Relaxed structures: Pnma PtSi(101) on P-4m2 CdZnTe2(100) [zincblende (110)]

3 cells of PtSi(101) on 3 of CdZnTe2(100), with [10-1] along [011]; the film is strained by +1.1% and −5.0% in the plane and +1.4% along its normal. The learned potential PET-MAD placed the film on the substrate, for up to three pairs of terminations. DFT then relaxed up to 6 Å on each side of the interface, with the rest of the substrate held and the rest of the film rigid, and the same atoms of each slab alone.

The interface (15 Cd, 36 Pt, 36 Si, 30 Te and 15 Zn atoms), relaxed in r2SCAN+rVV10:
132
Lattice="4.4305 6.3806 0 -8.861 6.3806 0 0 0 48" pbc="T T F"
Te -0.002 1.645 7.425
Te -4.432 8.025 7.425
Te -0.002 8.025 7.425
Zn -2.219 2.778 8.214
Zn -6.649 9.159 8.214
Zn -2.218 9.159 8.214
Cd 0.002 0.088 9.769
Cd -4.429 6.468 9.769
Cd 0.001 6.468 9.769
Te -2.216 4.718 9.939
Te 2.215 4.718 9.939
Te -2.216 11.098 9.939
Te 0 1.727 12.094
Zn -2.215 3.19 12.094
Zn 2.215 3.19 12.094
Te -4.431 8.108 12.094
Te 0 8.108 12.094
Zn -2.215 9.571 12.094
Cd 0 0 14.309
Te -2.215 4.653 14.309
Te 2.215 4.653 14.309
Cd -4.43 6.381 14.309
Cd 0 6.381 14.309
Te -2.215 11.034 14.309
Te 0 1.727 16.525
Zn -2.215 3.19 16.525
Zn 2.215 3.19 16.525
Te -4.431 8.108 16.525
Te 0 8.108 16.525
Zn -2.215 9.571 16.525
Cd 0 0 18.74
Te -2.215 4.653 18.74
Te 2.215 4.653 18.74
Cd -4.43 6.381 18.74
Cd 0 6.381 18.74
Te -2.215 11.034 18.74
Te 0 1.727 20.955
Zn -2.215 3.19 20.955
Zn 2.215 3.19 20.955
Te -4.431 8.108 20.955
Te 0 8.108 20.955
Zn -2.215 9.571 20.955
Te -2.28 4.661 23.124
Cd -0.038 6.327 23.134
Cd -4.389 12.682 23.103
Te 2.218 4.649 23.188
Te -2.124 11.059 23.152
Cd -4.408 6.496 23.267
Te -0.025 1.769 25.204
Zn -2.288 3.103 25.249
Te 0.008 7.941 25.424
Zn -6.639 9.492 25.356
Zn -2.007 9.643 25.407
Te -4.287 8.288 25.451
Te -6.34 5.297 27.112
Cd -0.105 0.104 27.378
Te -2.417 4.537 27.36
Te 2.426 4.354 27.786
Cd -0.554 6.616 27.834
Cd -4.101 7.154 28.03
Pt -2.902 3.243 29.709
Si -0.788 9.319 29.659
Pt -5.76 5.237 29.79
Pt 0.915 5.362 29.828
Si 2.147 7.36 29.775
Pt -5.063 9.589 29.825
Pt 0.059 1.057 29.92
Pt -2.159 7.488 29.902
Si -3.713 11.527 29.924
Si -0.405 3.415 30.429
Si -6.399 7.673 30.401
Si -3.413 5.575 30.57
Si -0.791 6.162 31.338
Si 2.143 4.003 31.391
Si -3.798 8.289 31.389
Si 1.015 8.74 31.922
Si -1.915 10.79 31.987
Si 3.958 6.595 32.08
Pt -2.045 4.254 32.239
Pt 0.886 2.148 32.337
Pt -5.11 6.415 32.258
Pt 1.599 6.434 32.311
Pt -1.307 8.518 32.343
Pt -4.29 10.65 32.314
Pt -1.554 1.903 33.89
Pt -4.505 4.052 33.887
Pt 2.156 4.056 33.87
Pt -0.804 6.147 33.864
Pt -7.479 6.16 33.893
Pt -3.761 8.277 33.855
Si -0.226 3.828 34.035
Si -3.175 5.957 34.025
Si -6.138 8.087 34.047
Si 1.597 6.386 34.758
Si -1.357 8.513 34.758
Si -4.311 10.64 34.758
Si -0.226 0.634 35.503
Si -3.179 2.761 35.503
Si -6.133 4.887 35.503
Si 1.587 3.202 36.208
Si -1.367 5.329 36.208
Si -4.32 7.456 36.208
Pt 2.936 5.124 36.345
Pt -0.018 7.251 36.345
Pt -2.971 9.378 36.345
Pt -0.785 3.001 36.398
Pt -3.739 5.128 36.398
Pt -6.692 7.255 36.398
Pt -0.239 0.638 37.933
Pt -3.193 2.765 37.933
Pt -6.146 4.892 37.933
Pt 0.53 4.93 37.921
Pt -2.424 7.057 37.921
Pt -5.378 9.184 37.921
Si 1.855 6.872 38.282
Si -1.098 8.999 38.282
Si -4.052 11.126 38.282
Si -0.738 3.075 38.905
Si -3.692 5.201 38.905
Si -6.645 7.328 38.905
Si 1.905 3.746 39.721
Si -1.048 5.873 39.721
Si -4.002 8 39.721
Pt 0.621 1.852 40.373
Pt -2.333 3.979 40.373
Pt -5.287 6.106 40.373
Pt 1.354 6.12 40.431
Pt -1.6 8.247 40.431
Pt -4.553 10.374 40.431
Si 3.716 6.286 40.594
Si 0.763 8.413 40.594
Si -2.191 10.539 40.594

The strained slab of Pnma PtSi(101) alone (36 Pt and 36 Si atoms), relaxed in r2SCAN+rVV10:
72
Lattice="4.4305 6.3806 0 -8.861 6.3806 0 0 0 25.6" pbc="T T F"
Si -0.867 9.149 7.033
Si 2.117 7.303 7.546
Si -3.611 11.431 7.527
Pt 0.072 0.928 7.689
Pt -3.127 3.175 7.71
Pt -5.656 4.948 7.671
Pt 0.811 5.293 7.849
Pt -2.148 7.356 7.762
Pt -5.055 9.527 7.851
Si -0.446 3.32 8.414
Si -3.415 5.514 8.532
Si -6.437 7.659 8.453
Si -3.717 8.237 9.248
Si 2.147 3.999 9.263
Si -0.818 6.162 9.259
Si 4.017 6.604 9.86
Si 1.004 8.708 9.879
Si -1.894 10.793 9.855
Pt -2.033 4.218 10.18
Pt -5.089 6.404 10.172
Pt 1.689 6.455 10.238
Pt -4.233 10.724 10.239
Pt 0.873 2.157 10.282
Pt -1.319 8.527 10.277
Pt -1.53 1.923 11.839
Pt -4.477 4.059 11.808
Pt 2.198 4.072 11.788
Pt -7.441 6.184 11.837
Pt -0.78 6.15 11.773
Pt -3.748 8.288 11.767
Si -0.181 3.847 11.966
Si -3.152 5.976 11.956
Si -6.108 8.115 11.965
Si 1.623 6.402 12.67
Si -1.331 8.529 12.67
Si -4.285 10.656 12.67
Si -0.2 0.649 13.415
Si -3.153 2.776 13.415
Si -6.107 4.903 13.415
Si 1.613 3.218 14.12
Si -1.341 5.345 14.12
Si -4.294 7.472 14.12
Pt -0.759 3.017 14.31
Pt -3.713 5.144 14.31
Pt 2.962 5.14 14.257
Pt -6.666 7.271 14.31
Pt 0.009 7.267 14.257
Pt -2.945 9.394 14.257
Pt -0.213 0.654 15.845
Pt -3.167 2.781 15.845
Pt -6.12 4.907 15.845
Pt 0.556 4.946 15.834
Pt -2.398 7.073 15.834
Pt -5.352 9.2 15.834
Si 1.881 6.888 16.194
Si -1.072 9.015 16.194
Si -4.026 11.142 16.194
Si -0.712 3.09 16.817
Si -3.665 5.217 16.817
Si -6.619 7.344 16.817
Si 1.931 3.762 17.633
Si -1.022 5.889 17.633
Si -3.976 8.016 17.633
Pt 0.647 1.868 18.285
Pt -2.307 3.994 18.285
Pt -5.26 6.121 18.285
Pt 1.38 6.136 18.343
Pt -1.573 8.263 18.343
Pt -4.527 10.39 18.343
Si 3.743 6.301 18.506
Si 0.789 8.428 18.506
Si -2.165 10.555 18.506

The interface (15 Cd, 36 Pt, 36 Si, 30 Te and 15 Zn atoms), relaxed in r2SCAN+rVV10:
132
Lattice="4.4305 6.3806 0 -8.861 6.3806 0 0 0 46.08" pbc="T T F"
Te -2.219 4.465 6.575
Te 2.211 4.465 6.575
Te -2.219 10.846 6.575
Cd -4.434 5.92 7.294
Cd -0.004 5.92 7.294
Cd -4.434 12.3 7.294
Te -0.003 1.747 8.94
Zn -2.218 3.23 8.881
Zn 2.213 3.23 8.881
Te -4.434 8.128 8.94
Te -0.003 8.128 8.94
Zn -2.218 9.61 8.881
Cd 0 0 11.144
Te -2.215 4.653 11.144
Te 2.215 4.653 11.144
Cd -4.43 6.381 11.144
Cd 0 6.381 11.144
Te -2.215 11.034 11.144
Te 0 1.727 13.359
Zn -2.215 3.19 13.359
Zn 2.215 3.19 13.359
Te -4.431 8.108 13.359
Te 0 8.108 13.359
Zn -2.215 9.571 13.359
Cd 0 0 15.575
Te -2.215 4.653 15.575
Te 2.215 4.653 15.575
Cd -4.43 6.381 15.575
Cd 0 6.381 15.575
Te -2.215 11.034 15.575
Te 0 1.727 17.79
Zn -2.215 3.19 17.79
Zn 2.215 3.19 17.79
Te -4.431 8.108 17.79
Te 0 8.108 17.79
Zn -2.215 9.571 17.79
Cd 0 0 20.005
Te -2.215 4.653 20.005
Te 2.215 4.653 20.005
Cd -4.43 6.381 20.005
Cd 0 6.381 20.005
Te -2.215 11.034 20.005
Zn -2.177 3.092 22.136
Te 0.069 1.713 22.248
Te -4.498 8.143 22.157
Te -0.005 8.084 22.247
Zn -2.244 9.524 22.203
Zn 2.202 3.296 22.292
Te -2.281 4.71 24.2
Cd -4.597 6.214 24.151
Cd -0.031 6.307 24.428
Te 2.335 4.817 24.494
Te -2.256 10.819 24.522
Cd -8.669 6.416 24.551
Te 0.153 2.314 26.188
Te -4.596 7.848 26.362
Zn -2.334 3.489 26.493
Te 0.252 7.896 26.779
Zn -2.922 9.832 26.936
Zn -6.075 10.054 26.917
Si -7.492 6.366 28.599
Pt 0.899 2.314 28.748
Si -4.535 4.447 28.712
Pt -5.185 6.694 28.712
Pt -4.438 10.917 28.743
Si -1.499 2.24 28.827
Pt -2.181 4.527 28.801
Pt 1.542 6.71 28.799
Pt -1.358 8.85 28.758
Si 0.221 4.76 29.279
Si -2.649 6.867 29.331
Si -5.66 9.04 29.521
Si 2.819 5.365 30.297
Si -0.121 7.473 30.328
Si -3.062 9.637 30.256
Si 0.268 1.487 30.928
Si -5.678 5.806 30.899
Si -2.717 3.672 30.972
Pt 1.512 3.495 31.192
Pt -4.285 7.716 31.174
Pt -0.642 9.874 31.244
Pt -3.589 11.953 31.245
Pt -1.364 5.599 31.253
Pt 2.33 7.739 31.259
Pt -0.865 3.234 32.829
Pt 2.847 5.348 32.782
Pt -3.812 5.359 32.815
Pt -6.762 7.492 32.805
Pt -0.101 7.505 32.801
Pt -3.062 9.606 32.793
Si 0.47 5.162 32.964
Si -2.48 7.281 32.958
Si -5.435 9.405 32.957
Si 2.297 7.71 33.684
Si -0.657 9.836 33.684
Si -3.61 11.963 33.684
Si 0.475 1.957 34.429
Si -2.479 4.084 34.429
Si -5.433 6.211 34.429
Si 2.287 4.525 35.135
Si -0.666 6.652 35.135
Si -3.62 8.779 35.135
Pt -0.085 4.325 35.325
Pt 3.636 6.448 35.271
Pt -3.038 6.452 35.325
Pt -5.992 8.579 35.325
Pt 0.683 8.575 35.271
Pt -2.271 10.702 35.271
Pt 1.23 6.254 36.848
Pt -1.724 8.38 36.848
Pt -4.677 10.507 36.848
Pt 0.461 1.961 36.86
Pt -2.493 4.088 36.86
Pt -5.446 6.215 36.86
Si -1.875 1.815 37.209
Si -4.829 3.942 37.209
Si -7.782 6.069 37.209
Si -0.038 4.398 37.832
Si -2.991 6.525 37.832
Si -5.945 8.652 37.832
Si 2.606 5.069 38.647
Si -0.348 7.196 38.647
Si -3.302 9.323 38.647
Pt 1.321 3.175 39.299
Pt -1.633 5.302 39.299
Pt -4.586 7.429 39.299
Pt 2.054 7.444 39.358
Pt -0.899 9.571 39.358
Pt -3.853 11.697 39.358
Si -0.014 1.228 39.52
Si -2.967 3.355 39.52
Si -5.921 5.482 39.52
